Relaxed crystal structures

PbBeBr4 (I41/amd), relaxed in r2SCAN+rVV10:
{"group": "I4_1/amd", "origin": 2, "cell": {"a": 9.532, "c": 7.969}, "sites": [["Pb", "4a", 0, 0.75, 0.125], ["Be", "4b", 0, 0.25, 0.375], ["Br", "16h", 0, 0.0701, 0.2052]]}

MgBeH4 (I41/amd), relaxed in r2SCAN+rVV10:
{"group": "I4_1/amd", "origin": 2, "cell": {"a": 6.075, "c": 5.278}, "sites": [["Mg", "4a", 0, 0.75, 0.125], ["Be", "4b", 0, 0.25, 0.375], ["H", "16h", 0, 0.068, 0.2026]]}
